Relaxed point defects in Li3AlIn2Te6 (I-42d)

Each is one defect in a periodic cell, named by the atoms that it adds and removes. Nearby atoms may have rearranged, and its site needn't be the most stable one. Unless it was free, the lattice is the bulk crystal's, which may come from another functional.

Al in place of one Te atom (Al9In16Li24Te47, charge +2, atomic moments summing to 0.5 μB), relaxed in r2SCAN+rVV10:
96
Lattice="-12.8203 0 0 -6.4101 -12.8203 0 3.2051 3.2051 18.4878" pbc="T T T"
Li -12.794 -12.716 0.052
Li -6.491 -6.396 0.123
Te -8.286 -11.195 1.276
Te -11.158 -7.966 1.441
Te -14.594 -4.828 1.396
Te -14.517 -11.102 1.463
Te -4.745 -8.109 1.485
Te -8.203 -4.708 1.545
Te -4.768 -1.63 1.454
Te -11.345 -1.473 1.596
Li -9.095 -0.363 2.746
In -6.387 -9.852 2.888
In -12.787 -9.566 3.038
Li -3.225 -6.46 3.045
In -12.884 -3.417 3.03
Li -3.327 0.064 2.981
Li -9.567 -6.532 3.132
In -6.378 -3.233 3.081
Al 0.454 0.295 3.589
Te -1.477 -1.41 4.498
Te -11.167 -11.176 4.637
Te -7.881 -8.198 4.593
Te -14.434 -7.974 4.62
Te -4.718 -4.841 4.623
Te -11.16 -4.838 4.655
Te -7.983 -1.657 4.752
Li -9.557 -9.622 6.208
In -6.35 -6.481 6.206
Li -9.597 -3.256 6.238
Li -3.184 -3.184 6.159
Li -15.853 -9.502 6.299
In -12.799 -6.426 6.291
In -6.335 0.026 6.262
In 0.363 0.086 6.422
Te -14.533 -11.292 7.799
Te -7.989 -11.248 7.778
Te -11.091 -8.016 7.815
Te -4.705 -8.035 7.838
Te -8.057 -4.897 7.75
Te -14.519 -4.816 7.788
Te -4.638 -1.577 7.785
Te -11.039 -1.705 7.96
Li -12.847 -9.612 9.218
Li -6.388 -3.214 9.185
Li -6.387 -9.624 9.328
Al -9.568 -6.429 9.26
Al -3.207 -6.399 9.268
Li -12.894 -3.257 9.335
Al -3.12 -0.01 9.251
Al -9.54 -0.043 9.36
Te -4.738 1.541 10.609
Te -14.422 -7.904 10.686
Te -7.996 -7.908 10.739
Te -11.136 -4.876 10.682
Te -4.801 -4.875 10.689
Te -7.927 -1.537 10.749
Te 1.667 1.497 10.729
Te -1.6 -1.507 10.752
In -16.006 -9.579 12.279
In -9.624 -9.602 12.258
Li -12.832 -6.345 12.268
In -9.591 -3.179 12.295
In -3.241 -3.182 12.292
Li -0.001 0.039 12.343
Li -6.339 0.075 12.283
Li -6.41 -6.348 12.35
Te -11.252 -7.952 13.814
Te -4.804 -7.957 13.875
Te -8.008 -4.774 13.937
Te -1.634 -4.832 13.866
Te -11.226 -1.554 13.876
Te -4.797 -1.492 13.892
Te -7.998 1.574 13.853
Te -1.657 1.567 13.886
In -12.849 -9.56 15.421
In -6.458 -9.58 15.421
Li -9.688 -6.368 15.373
In -12.861 -3.183 15.447
Li -9.644 0.053 15.404
Li -3.254 -6.35 15.457
In -6.428 -3.079 15.49
Li -3.228 0.036 15.528
Te -14.431 -7.904 17.032
Te -8.079 -7.887 16.963
Te -11.258 -4.863 17.019
Te 1.504 1.505 16.996
Te -4.867 -4.799 17.051
Te -1.645 -1.563 17.091
Te -8.027 -1.375 17.108
Te -4.842 1.652 17.105
Li -3.347 -9.553 18.347
Al -12.836 -6.381 18.435
Al -6.541 -6.311 18.365
Li -9.636 -3.18 18.456
Al -0.068 0.013 18.455
Al -6.356 0.076 18.478

Al in place of one Te atom (Al9In16Li24Te47, charge -2, atomic moments summing to 0.3 μB), relaxed in r2SCAN+rVV10:
96
Lattice="-12.8203 0 0 -6.4101 -12.8203 0 3.2051 3.2051 18.4878" pbc="T T T"
Li -12.854 -6.404 0.008
Al -9.669 -3.216 0.023
Al -3.216 -3.197 0.026
Li -6.488 -12.74 0.055
Al -9.634 -9.646 0.058
Te -14.461 -11.123 1.316
Te -4.786 -8.005 1.382
Te -8.123 -4.791 1.444
Te -11.192 -1.62 1.431
Te -8.125 -11.14 1.513
Te -11.166 -8.018 1.452
Te -14.521 -4.779 1.464
Te -4.743 -1.639 1.478
Li -9.373 -0.147 2.796
In -12.843 -9.62 3.035
Li -3.246 -6.469 2.995
Li -9.595 -6.45 3.078
In -6.391 -3.273 3.073
In -12.895 -3.149 3.09
Li -3.152 -0.037 3.07
In -6.054 -9.932 3.262
Te -7.988 -8.09 4.522
Al -16.935 -11.257 4.556
Te -11.198 -11.222 4.619
Te -14.479 -8.015 4.641
Te -11.166 -4.777 4.594
Te -8.068 -1.649 4.603
Te -4.748 -4.869 4.661
Te -1.587 -1.541 4.727
In 0.351 0.338 5.95
Li -9.565 -9.587 6.175
In -6.49 -6.482 6.169
In -12.81 -6.38 6.169
Li -3.2 -3.177 6.175
In -6.45 -0.001 6.19
Li -9.68 -3.171 6.263
Li -15.897 -9.533 6.373
Te -8.124 -11.3 7.729
Te -11.159 -7.997 7.769
Te -4.791 -8.012 7.824
Te -14.532 -4.847 7.785
Te -8.118 -4.845 7.79
Te -11.212 -1.593 7.838
Te -4.773 -1.6 7.782
Te -14.491 -11.296 7.881
Li -6.51 -9.694 9.208
Al -9.644 -6.424 9.221
Al -3.245 -6.422 9.217
Li -12.847 -3.216 9.248
Li -6.443 -3.219 9.24
Al -9.656 -0.098 9.234
Al -3.227 0.019 9.174
Li -12.812 -9.617 9.259
Te -14.472 -7.925 10.678
Te -8.064 -7.936 10.686
Te -11.229 -4.932 10.701
Te -4.806 -4.9 10.692
Te -8.029 -1.531 10.73
Te -1.669 -1.509 10.664
Te -4.82 1.481 10.702
Te 1.611 1.494 10.667
In -16.055 -9.634 12.239
In -9.65 -9.633 12.248
In -9.638 -3.225 12.248
Li -12.87 -6.415 12.316
Li -6.431 -6.428 12.283
In -3.232 -3.183 12.252
Li -6.437 -0.002 12.335
Li -0.043 0.009 12.26
Te -11.243 -1.553 13.822
Te -11.258 -8 13.858
Te -4.818 -7.984 13.854
Te -8.031 -4.858 13.852
Te -1.64 -4.819 13.874
Te -4.835 -1.577 13.888
Te -8.048 1.575 13.88
Te -1.618 1.576 13.866
Li -9.641 -6.429 15.401
Li -3.235 -6.405 15.448
Li -9.66 -0.002 15.434
Li -3.237 0.026 15.434
In -12.867 -9.603 15.495
In -6.423 -9.605 15.477
In -12.837 -3.169 15.454
In -6.437 -3.234 15.477
Te -8.017 -7.913 17.022
Te -11.229 -4.865 16.974
Te -8.026 -1.526 17.027
Te -1.595 -1.473 17.024
Te -14.42 -7.897 17.059
Te -4.87 -4.909 17.057
Te -4.873 1.511 17.061
Te 1.572 1.529 17.057
Al -12.852 -6.3 18.472
Li -3.223 -3.19 18.457
Li -3.179 3.183 18.461

Al in place of one Te atom (Al9In16Li24Te47, charge -4, atomic moments summing to 0.6 μB), relaxed in r2SCAN+rVV10:
96
Lattice="-12.8203 0 0 -6.4101 -12.8203 0 3.2051 3.2051 18.4878" pbc="T T T"
Li -6.47 -12.724 0.042
Al -16.043 -9.568 0.018
Al -9.675 -9.56 0.014
Li -12.809 -12.792 0.064
Li -12.813 -6.36 0.062
Al -3.16 -3.222 0.124
Te -4.876 -7.99 1.237
Te -8.18 -11.128 1.414
Te -14.377 -11.008 1.366
Te -11.139 -7.993 1.416
Te -8.063 -4.778 1.401
Te -11.136 -1.606 1.351
Te -4.688 -1.62 1.529
Te -14.5 -4.791 1.626
Li -9.242 -0.192 2.679
Li -9.641 -6.363 3.013
In -6.222 -9.817 3.14
Li -3.377 -6.706 3.115
In -6.356 -3.282 3.085
In -12.722 -3.124 3.142
Li -3.148 0.083 3.148
In -13.141 -9.129 3.452
Al -16.974 -11.207 4.104
Te -8.02 -7.998 4.531
Te -11.261 -11.107 4.602
Te -11.092 -4.734 4.648
Te -8.004 -1.635 4.61
Te -4.683 -4.818 4.697
Te -1.315 -1.305 4.697
Te -15.804 -8.907 4.785
In -13.012 -6.847 5.595
In 0.607 0.517 6.043
Li -9.564 -9.606 6.214
In -6.451 -6.442 6.179
Li -9.623 -3.151 6.245
Li -2.97 -3.056 6.155
In -6.336 0.015 6.155
Li -16.642 -10.1 6.952
Te -14.501 -4.995 7.627
Te -11.142 -7.96 7.714
Te -8.062 -11.282 7.769
Te -8.094 -4.814 7.807
Te -11.142 -1.569 7.839
Te -4.698 -1.61 7.78
Te -14.436 -11.362 7.902
Te -4.982 -7.917 8.071
Li -12.908 -3.288 9.063
Li -12.736 -9.581 9.194
Al -9.662 -6.445 9.156
Al -3.209 -6.346 9.184
Li -6.376 -3.236 9.243
Al -3.18 0.028 9.178
Al -9.549 -0.152 9.277
Li -6.596 -9.702 9.389
Te -14.447 -7.908 10.64
Te -11.247 -4.906 10.63
Te -1.6 -1.522 10.634
Te -11.131 1.476 10.663
Te -4.801 1.475 10.703
Te -8.095 -7.876 10.755
Te -4.762 -4.883 10.751
Te -7.969 -1.592 10.789
In -16.006 -9.604 12.219
In -9.664 -3.27 12.232
In -3.183 -3.148 12.249
Li 0.003 0.003 12.245
In -9.661 -9.616 12.255
Li -12.845 -6.401 12.268
Li -6.396 -6.42 12.322
Li -6.396 0.002 12.354
Te -11.216 -1.564 13.826
Te -1.589 1.58 13.835
Te -11.274 -7.989 13.862
Te -4.804 -8.021 13.867
Te -8.047 -4.874 13.859
Te -1.58 -4.791 13.859
Te -4.793 -1.563 13.903
Te -8.024 1.581 13.873
Li -9.662 -6.428 15.428
Li -3.189 -6.401 15.371
In -6.44 -3.228 15.449
Li -9.645 0.016 15.42
Li -3.179 0.037 15.428
In -12.854 -9.605 15.513
In -6.426 -9.626 15.514
In -12.789 -3.173 15.492
Te -4.849 -4.925 16.949
Te -14.43 -7.89 17.025
Te -8.034 -7.928 17.016
Te -11.215 -4.858 17.032
Te -7.993 -1.495 16.997
Te -1.532 -1.436 17.039
Te -4.804 1.535 17.041
Te 1.59 1.504 17.087
Li -3.261 -3.155 18.32
Al -6.403 0.001 18.473

In in place of one Te atom (Al8In17Li24Te47, charge +1), relaxed in r2SCAN+rVV10:
96
Lattice="-12.8203 0 0 -6.4101 -12.8203 0 3.2051 3.2051 18.4878" pbc="T T T"
Al -9.568 -9.634 0.033
Li -12.863 -6.455 0.001
Al -16.118 -9.743 0.119
Li -6.385 -6.636 0.286
Te -11.119 -8.04 1.44
Te -4.797 -1.667 1.363
Te -11.203 -1.647 1.43
Te -14.445 -11.253 1.502
Te -8.158 -11.288 1.496
Te -14.551 -4.827 1.459
Te -8.168 -4.809 1.465
Te -4.82 -8.462 1.819
Li -8.892 -0.785 2.432
In -12.734 -9.642 3.032
Li -3.273 -6.519 2.994
In -6.334 -3.338 2.966
In -12.884 -3.223 3.032
Li -3.294 -0.119 2.975
Li -9.638 -6.45 3.091
In -6.476 -10.14 3.497
Te -11.08 -11.225 4.621
Te -14.394 -7.991 4.57
Te -8.032 -8.04 4.622
Te -4.722 -4.859 4.63
Te -11.172 -4.759 4.622
Te -1.672 -1.577 4.597
Te -7.896 -1.732 4.747
In -16.063 -11.753 5.007
In -0.202 0.61 5.651
Li -9.693 -9.474 6.225
In -6.461 -6.39 6.203
In -12.813 -6.34 6.208
Li -3.208 -3.175 6.184
In -6.198 -0.037 6.247
Li -9.719 -3.151 6.283
Li -15.396 -8.971 6.82
Te -11.192 -1.044 7.321
Te -14.348 -11.24 7.815
Te -8.177 -11.118 7.751
Te -4.808 -7.951 7.849
Te -11.188 -7.926 7.831
Te -14.547 -4.807 7.778
Te -8.121 -4.797 7.802
Te -4.663 -1.629 7.892
Li -12.761 -2.981 8.942
Al -3.131 0.035 9.242
Al -9.706 0.118 9.164
Li -6.522 -9.562 9.274
Al -9.656 -6.349 9.266
Al -3.262 -6.346 9.269
Li -6.477 -3.175 9.291
Li -12.733 -9.554 9.359
Te -11.28 -4.753 10.573
Te -8.194 -1.473 10.603
Te -14.493 -7.902 10.664
Te -8.104 -7.866 10.739
Te -4.805 -4.83 10.728
Te -1.537 -1.491 10.656
Te -4.75 1.493 10.711
Te 1.559 1.577 10.67
Li -12.801 -6.366 12.224
Li -6.461 -0.048 12.23
In -16.058 -9.596 12.267
In -9.641 -9.604 12.318
Li -6.425 -6.382 12.325
In -9.704 -3.175 12.272
In -3.153 -3.156 12.261
Li 0.008 0.02 12.344
Te -1.612 -4.868 13.84
Te -4.816 -1.556 13.846
Te -8.028 1.558 13.817
Te -11.258 -7.956 13.879
Te -4.824 -7.973 13.882
Te -8.071 -4.817 13.856
Te -11.279 -1.595 13.948
Te -1.64 1.557 13.907
In -12.868 -9.622 15.448
In -6.387 -3.238 15.445
Li -9.61 -0.01 15.418
In -6.423 -9.622 15.471
Li -9.662 -6.38 15.485
Li -3.199 -6.419 15.452
In -12.876 -3.281 15.524
Li -3.206 -0.068 15.506
Te -7.967 -7.896 17.041
Te -8.023 -1.58 17.017
Te 1.532 1.447 17.023
Te -4.89 1.496 17.048
Te -14.46 -7.995 17.074
Te -4.8 -4.896 17.071
Te -11.354 -4.973 17.169
Te -1.669 -1.672 17.157
Li -9.615 -9.606 18.383
Al -0.044 -0.075 18.462
Al -6.481 -0.045 18.457
Li 3.108 3.161 18.482

In in place of one Te atom (Al8In17Li24Te47, charge +3), relaxed in r2SCAN+rVV10:
96
Lattice="-12.8203 0 0 -6.4101 -12.8203 0 3.2051 3.2051 18.4878" pbc="T T T"
Li -12.795 -12.644 0.003
Li -12.88 -6.37 0.028
Te -8.165 -11.201 1.327
Te -11.131 -8.003 1.415
Te -4.667 -7.937 1.431
Te -4.792 -1.598 1.436
Te -14.594 -4.77 1.471
Te -8.189 -4.786 1.452
Te -11.164 -1.612 1.482
Te -14.611 -11.094 1.602
Li -8.517 -0.978 1.792
In -6.792 -9.184 2.561
In -12.828 -3.257 2.997
In -6.439 -3.239 2.997
Li -3.262 0.044 2.999
In -12.737 -9.554 3.053
Li -9.634 -6.446 3.091
Li -3.182 -6.401 3.173
Te -1.643 -1.55 4.538
Te -8.096 -1.492 4.546
Te -11.146 -11.218 4.62
Te -11.218 -4.841 4.611
Te -4.812 -4.771 4.626
In -16.207 -11.269 4.67
Te -14.509 -8.133 4.714
Te -8.063 -8.062 4.698
Li -9.59 -3.231 6.081
Li -3.209 -3.178 6.142
Li -9.663 -9.673 6.243
In -12.847 -6.382 6.225
In -6.413 -6.364 6.234
In -6.305 -0.069 6.195
In -0.356 -0.414 6.65
Li -14.919 -8.632 7.462
Te -14.573 -11.342 7.668
Te -11.201 -8.026 7.785
Te -4.756 -7.998 7.768
Te -8.173 -4.861 7.77
Te -1.759 -4.832 7.776
Te -11.06 -1.661 7.801
Te -4.701 -1.628 7.824
Te -8.133 -11.234 7.908
Al -9.675 -6.443 9.249
Li -6.466 -3.247 9.209
Li -12.78 -9.758 9.262
Li -6.363 -9.61 9.298
Al -3.336 -6.351 9.272
Li -12.847 -3.28 9.269
Al -9.631 -0.004 9.312
Al -3.268 -0.026 9.35
Te -14.505 -7.97 10.545
Te -8.086 -7.973 10.649
Te -11.223 -4.923 10.698
Te -4.857 -4.855 10.74
Te -1.633 -1.554 10.691
Te -8.037 -1.542 10.672
Te 1.608 1.494 10.722
Te -4.842 1.462 10.781
Li -12.891 -6.459 12.23
In -16.021 -9.616 12.276
In -9.644 -9.616 12.298
Li -6.468 -6.463 12.264
In -9.641 -3.215 12.264
In -3.22 -3.201 12.321
Li -0.04 -0.025 12.32
Li -6.476 -0.058 12.361
Te -11.275 -7.972 13.845
Te -4.82 -7.974 13.838
Te -8.021 -4.851 13.83
Te -1.617 -4.875 13.857
Te -11.238 -1.582 13.859
Te -4.802 -1.537 13.911
Te -1.644 1.55 13.878
Te -8.034 1.571 13.897
In -6.42 -9.626 15.418
Li -9.691 -6.354 15.363
Li -3.251 -6.39 15.426
In -12.842 -3.221 15.441
In -6.439 -3.204 15.422
Li -9.693 0.033 15.434
In -12.839 -9.598 15.474
Li -3.259 0.072 15.52
Te -8.051 -7.89 16.923
Te -14.441 -7.904 17.036
Te -4.855 -4.858 17.041
Te -8.075 -1.542 16.987
Te -1.602 -1.505 17.01
Te -11.249 -4.879 17.063
Te 1.54 1.548 17.077
Te -4.894 1.578 17.19
Al -12.853 -6.403 18.431
Al -6.498 -6.392 18.364
Li -3.242 -3.121 18.447
Al -6.551 -0.046 18.451
Al -0.06 0.016 18.466
Li -9.587 3.195 18.455

In in place of one Te atom (Al8In17Li24Te47, charge -1), relaxed in r2SCAN+rVV10:
96
Lattice="-12.8203 0 0 -6.4101 -12.8203 0 3.2051 3.2051 18.4878" pbc="T T T"
Li -12.848 -12.772 0.004
Li -6.516 -12.718 0
Al -9.628 -9.629 0.047
Li -12.877 -6.382 0.013
Al -9.694 -3.193 0.002
Al -3.246 -3.173 0.015
Te -4.82 -7.951 1.346
Te -14.548 -11.061 1.393
Te -11.171 -8.007 1.436
Te -8.164 -4.763 1.448
Te -11.244 -1.598 1.408
Te -8.133 -11.147 1.503
Te -14.55 -4.75 1.462
Te -4.774 -1.603 1.473
Li -9.148 -0.41 2.563
In -12.815 -9.594 3.043
Li -3.302 -6.407 2.97
In -6.426 -3.242 3.047
Li -9.585 -6.48 3.084
In -12.908 -3.152 3.09
Li -3.15 -0.038 3.073
In -6.039 -9.933 3.167
Te -7.954 -8.125 4.502
Te -11.196 -11.217 4.622
Te -14.434 -7.91 4.586
Te -11.139 -4.76 4.576
In -16.615 -11.062 4.7
Te -4.782 -4.81 4.655
Te -8.083 -1.639 4.67
Te -1.535 -1.495 4.728
In 0.397 0.316 6.033
In -6.492 -6.477 6.136
Li -3.161 -3.143 6.144
Li -9.544 -9.59 6.17
In -12.768 -6.324 6.19
In -6.402 -0.008 6.219
Li -9.681 -3.204 6.303
Li -15.387 -9.191 6.719
Te -8.116 -11.309 7.728
Te -4.785 -8.053 7.76
Te -11.164 -8.012 7.76
Te -14.555 -4.851 7.778
Te -8.116 -4.887 7.791
Te -4.749 -1.623 7.788
Te -14.466 -11.371 7.95
Te -11.217 -1.649 7.885
Li -6.497 -9.711 9.208
Al -9.641 -6.457 9.23
Al -3.268 -6.443 9.202
Li -6.451 -3.236 9.226
Al -3.206 -0.004 9.185
Li -12.785 -9.642 9.297
Li -12.865 -3.271 9.286
Al -9.676 -0.152 9.295
Te -8.052 -7.962 10.68
Te -14.497 -7.949 10.658
Te -11.224 -4.972 10.708
Te -4.821 -4.922 10.674
Te -1.664 -1.535 10.677
Te -4.801 1.456 10.707
Te 1.598 1.477 10.679
Te -8.024 -1.57 10.755
In -9.641 -9.647 12.249
In -3.245 -3.206 12.247
In -16.076 -9.642 12.253
Li -12.89 -6.44 12.303
Li -6.451 -6.432 12.284
In -9.644 -3.262 12.265
Li -6.444 -0.005 12.339
Li -0.055 -0.007 12.281
Te -11.26 -8.007 13.84
Te -11.245 -1.575 13.819
Te -4.842 -7.986 13.858
Te -8.041 -4.882 13.874
Te -1.647 -4.832 13.869
Te -4.848 -1.594 13.88
Te -8.057 1.574 13.884
Te -1.634 1.563 13.879
Li -9.665 -6.444 15.411
Li -3.254 -6.4 15.438
In -12.854 -3.172 15.446
Li -9.682 -0.003 15.427
Li -3.272 0.024 15.434
In -12.869 -9.595 15.479
In -6.451 -9.605 15.477
In -6.451 -3.235 15.475
Te -14.424 -7.884 17.044
Te -8.025 -7.903 17.039
Te -11.234 -4.855 16.974
Te -8.039 -1.517 17.024
Te -1.607 -1.461 17.011
Te 1.551 1.534 17.048
Te -4.869 -4.892 17.058
Te -4.881 1.537 17.073
Al -12.892 -6.254 18.445
Li -3.261 -3.134 18.439

In in place of one Te atom (Al8In17Li24Te47, charge +2, atomic moments summing to 0.6 μB), relaxed in r2SCAN+rVV10:
96
Lattice="-12.8203 0 0 -6.4101 -12.8203 0 3.2051 3.2051 18.4878" pbc="T T T"
Li -12.83 -12.646 0.012
Li -12.889 -6.39 0.047
Al -3.276 -3.211 -0.001
Te -8.176 -11.219 1.363
Te -11.165 -8.039 1.447
Te -4.812 -1.608 1.434
Te -4.671 -7.96 1.467
Te -14.587 -4.769 1.489
Te -8.193 -4.796 1.456
Te -11.185 -1.63 1.475
Te -14.648 -11.121 1.598
Li -8.556 -0.995 1.822
In -6.789 -9.22 2.613
In -6.444 -3.256 3.013
Li -3.215 -0.067 3.046
In -12.788 -9.604 3.083
Li -9.661 -6.446 3.091
In -12.892 -3.193 3.051
Li -3.177 -6.393 3.195
Te -11.131 -11.238 4.609
Te -11.221 -4.811 4.6
Te -8.112 -1.524 4.567
Te -1.518 -1.454 4.639
Te -14.511 -8.124 4.741
Te -8.065 -8.038 4.709
Te -4.782 -4.735 4.661
In -16.312 -11.434 4.889
In 0.257 0.192 6.131
In -12.843 -6.368 6.202
In -6.389 -6.357 6.25
Li -9.637 -3.205 6.165
Li -3.131 -3.081 6.155
In -6.306 -0.071 6.182
Li -9.656 -9.675 6.276
Li -14.942 -8.643 7.46
Te -14.608 -11.371 7.662
Te -8.061 -11.269 7.766
Te -11.209 -8.012 7.786
Te -4.781 -8.024 7.799
Te -8.167 -4.858 7.779
Te -1.783 -4.851 7.767
Te -11.143 -1.626 7.786
Te -4.724 -1.636 7.825
Li -12.779 -9.768 9.246
Li -12.881 -3.238 9.195
Li -6.484 -3.234 9.237
Al -3.158 -0.028 9.217
Li -6.471 -9.647 9.277
Al -9.68 -6.435 9.252
Al -3.341 -6.366 9.268
Al -9.659 -0.095 9.281
Te -14.504 -7.98 10.549
Te -8.086 -7.933 10.685
Te -11.238 -4.884 10.667
Te -4.857 -4.86 10.743
Te -8.024 -1.523 10.722
Te -1.612 -1.549 10.679
Te -4.77 1.44 10.686
Te 1.609 1.483 10.675
In -16.039 -9.649 12.246
Li -12.878 -6.446 12.216
In -9.653 -9.628 12.264
Li -6.458 -6.447 12.301
In -9.65 -3.212 12.262
In -3.217 -3.173 12.29
Li -6.414 -0.015 12.334
Li -0.04 -0.006 12.3
Te -11.284 -7.991 13.838
Te -4.817 -8.001 13.843
Te -1.635 -4.874 13.842
Te -8.043 -4.853 13.851
Te -11.259 -1.584 13.861
Te -4.808 -1.546 13.917
Te -1.66 1.545 13.877
Te -8.033 1.556 13.879
In -6.433 -9.641 15.425
Li -9.7 -6.381 15.379
Li -3.265 -6.388 15.421
In -12.858 -3.232 15.44
In -6.446 -3.208 15.435
Li -9.696 0.022 15.428
In -12.862 -9.606 15.472
Li -3.264 0.062 15.529
Te -8.049 -7.904 16.945
Te -14.461 -7.907 17.032
Te -8.088 -1.555 17.001
Te -1.615 -1.527 17.023
Te -11.265 -4.889 17.065
Te -4.868 -4.873 17.06
Te 1.524 1.526 17.08
Te -4.912 1.57 17.186
Al -12.862 -6.42 18.444
Al -6.504 -6.405 18.403
Li -3.24 -3.151 18.479
Al -6.563 -0.052 18.462
Li -9.604 3.187 18.46

In in place of one Te atom (Al8In17Li24Te47, charge -2, atomic moments summing to 0.4 μB), relaxed in r2SCAN+rVV10:
96
Lattice="-12.8203 0 0 -6.4101 -12.8203 0 3.2051 3.2051 18.4878" pbc="T T T"
Li -6.5 -12.736 0.018
Al -9.649 -9.647 0.044
Li -12.863 -6.392 0.012
Al -9.671 -3.209 0.008
Al -3.223 -3.195 0.023
Te -14.474 -11.106 1.315
Te -11.168 -8.011 1.439
Te -4.784 -7.982 1.355
Te -8.13 -4.785 1.427
Te -11.198 -1.612 1.4
Te -8.143 -11.149 1.474
Te -14.525 -4.764 1.465
Te -4.742 -1.633 1.472
Li -9.398 -0.15 2.786
In -12.843 -9.608 3.036
Li -3.259 -6.456 2.989
Li -9.587 -6.458 3.078
In -6.381 -3.281 3.059
In -12.884 -3.132 3.084
Li -3.149 -0.03 3.072
In -6.06 -9.939 3.211
Te -7.987 -8.092 4.521
Te -11.205 -11.219 4.622
Te -14.431 -7.946 4.634
Te -11.127 -4.74 4.583
Te -8.054 -1.65 4.592
In -16.773 -11.178 4.653
Te -4.738 -4.859 4.664
Te -1.569 -1.525 4.721
In 0.355 0.322 6.022
Li -9.556 -9.59 6.174
In -6.477 -6.489 6.157
In -12.761 -6.328 6.181
Li -3.171 -3.157 6.162
In -6.441 -0.011 6.194
Li -9.654 -3.153 6.272
Li -15.725 -9.413 6.487
Te -8.143 -11.296 7.762
Te -11.15 -7.995 7.776
Te -4.776 -8.006 7.83
Te -8.107 -4.856 7.788
Te -14.526 -4.829 7.799
Te -4.764 -1.61 7.789
Te -14.453 -11.328 7.941
Te -11.196 -1.63 7.891
Li -6.494 -9.703 9.206
Al -9.629 -6.43 9.219
Al -3.253 -6.403 9.22
Li -6.444 -3.225 9.234
Al -3.242 0.02 9.188
Li -12.796 -9.605 9.284
Li -12.854 -3.231 9.293
Al -9.645 -0.12 9.268
Te -14.482 -7.916 10.68
Te -8.049 -7.944 10.682
Te -11.223 -4.96 10.714
Te -4.818 -4.895 10.703
Te -1.684 -1.508 10.682
Te -4.832 1.481 10.725
Te 1.614 1.487 10.678
Te -8.014 -1.553 10.758
In -16.059 -9.63 12.238
In -9.641 -9.637 12.241
Li -12.874 -6.428 12.32
Li -6.434 -6.433 12.286
In -9.641 -3.245 12.253
In -3.245 -3.183 12.263
Li -0.045 0.003 12.266
Li -6.438 -0.005 12.354
Te -11.252 -8.007 13.85
Te -11.248 -1.572 13.819
Te -4.829 -7.992 13.857
Te -8.037 -4.876 13.856
Te -1.642 -4.823 13.868
Te -4.842 -1.585 13.906
Te -8.051 1.58 13.879
Te -1.623 1.57 13.865
Li -9.651 -6.438 15.398
Li -3.243 -6.405 15.438
Li -9.667 -0.006 15.42
Li -3.243 0.026 15.433
In -12.86 -9.604 15.489
In -6.44 -9.609 15.479
In -12.847 -3.176 15.458
In -6.452 -3.246 15.484
Te -14.415 -7.889 17.04
Te -8.038 -7.919 17.013
Te -11.219 -4.859 16.961
Te -4.876 -4.915 17.05
Te -8.033 -1.522 17.02
Te -1.602 -1.473 17.018
Te -4.869 1.514 17.05
Te 1.56 1.52 17.039
Li -3.24 -3.185 18.445
Al -12.854 -6.283 18.458
Li -3.194 3.191 18.476
